Relaxed structures: Fm-3m ZrO2(110) on F-43m ZnTe(110)

3 cells of ZrO2(110) on 2 of ZnTe(110), with [1-1-2] along [001]; the film is strained by −2.2% and −2.2% in the plane and +1.9% along its normal. The learned potential PET-MAD placed the film on the substrate, for up to three pairs of terminations. DFT then relaxed up to 6 Å on each side of the interface, with the rest of the substrate held and the rest of the film rigid, and the same atoms of each slab alone.

The strained slab of Fm-3m ZrO2(110) alone (66 O and 33 Zr atoms), relaxed in r2SCAN+rVV10:
99
Lattice="0 6.0853 0 -8.606 0 0 0 0 32" pbc="T T F"
O -1.889 1.615 6.792
O -6.164 1.654 6.823
O -4.758 3.643 6.792
O -0.427 3.682 6.822
O -7.627 5.672 6.792
O -3.296 5.711 6.822
Zr -3.998 1.675 7.061
Zr -6.867 3.703 7.061
Zr -1.129 5.732 7.061
Zr -6.872 0.654 8.5
Zr -1.134 2.682 8.499
Zr -4.003 4.711 8.498
O -4.693 0.693 8.685
O -0.398 0.681 8.677
O -7.562 2.722 8.684
O -3.267 2.71 8.677
O -6.135 4.738 8.676
O -1.824 4.75 8.684
O -6.284 1.485 10.497
O -1.965 1.509 10.535
O -4.834 3.537 10.535
O -0.547 3.514 10.497
O -3.415 5.542 10.497
O -7.702 5.566 10.534
Zr -4.057 1.593 10.583
Zr -6.926 3.621 10.583
Zr -1.189 5.649 10.583
Zr -6.916 0.592 12.348
O -4.757 0.603 12.348
O -0.47 0.58 12.348
O -7.625 2.631 12.348
O -3.338 2.609 12.348
Zr -1.179 2.621 12.348
O -6.207 4.637 12.348
Zr -4.048 4.649 12.348
O -1.888 4.66 12.348
O -6.207 1.595 14.179
Zr -4.048 1.606 14.18
O -1.888 1.617 14.179
Zr -6.916 3.635 14.18
O -4.757 3.646 14.179
O -0.47 3.623 14.179
O -7.625 5.674 14.179
O -3.338 5.651 14.179
Zr -1.179 5.663 14.18
Zr -6.916 0.592 16.011
O -4.757 0.603 16.01
O -0.47 0.58 16.01
O -7.625 2.631 16.01
O -3.338 2.609 16.01
Zr -1.179 2.621 16.011
O -6.207 4.637 16.01
Zr -4.048 4.649 16.011
O -1.888 4.66 16.01
O -6.207 1.595 17.842
Zr -4.048 1.606 17.842
O -1.888 1.617 17.842
Zr -6.916 3.635 17.842
O -4.757 3.646 17.842
O -0.47 3.623 17.842
O -7.625 5.674 17.842
O -3.338 5.651 17.842
Zr -1.179 5.663 17.842
Zr -6.916 0.592 19.674
O -4.757 0.603 19.673
O -0.47 0.58 19.673
O -7.625 2.631 19.673
O -3.338 2.609 19.673
Zr -1.179 2.621 19.674
O -6.207 4.637 19.673
Zr -4.048 4.649 19.674
O -1.888 4.66 19.673
Zr -4.048 1.608 21.427
Zr -6.916 3.636 21.427
Zr -1.179 5.665 21.427
O -6.199 1.605 21.494
O -1.883 1.623 21.495
O -0.462 3.633 21.494
O -4.751 3.651 21.495
O -7.62 5.68 21.495
O -3.33 5.661 21.494
O -4.764 0.589 23.32
O -0.47 0.576 23.317
O -7.633 2.617 23.32
O -3.339 2.605 23.317
O -6.208 4.633 23.317
O -1.896 4.646 23.32
Zr -6.917 0.587 23.493
Zr -1.18 2.615 23.493
Zr -4.049 4.644 23.493
Zr -4.05 1.603 24.936
Zr -6.919 3.631 24.936
Zr -1.181 5.66 24.936
O -6.181 1.628 25.202
O -1.909 1.589 25.197
O -4.778 3.617 25.197
O -0.444 3.656 25.202
O -7.647 5.646 25.197
O -3.313 5.685 25.202
